Relaxed crystal structures

FeC (F-43m), relaxed in r2SCAN+rVV10:
{"group": "F-43m", "cell": {"a": 4.209}, "sites": [["Fe", "4a", 0, 0, 0], ["C", "4c", 0.25, 0.25, 0.25]]}

InCl (F-43m), relaxed in r2SCAN+rVV10:
{"group": "F-43m", "cell": {"a": 7.001}, "sites": [["In", "4a", 0, 0, 0], ["Cl", "4c", 0.25, 0.25, 0.25]]}

KCl (F-43m), relaxed in r2SCAN+rVV10:
{"group": "F-43m", "cell": {"a": 6.963}, "sites": [["K", "4a", 0, 0, 0], ["Cl", "4c", 0.25, 0.25, 0.25]]}
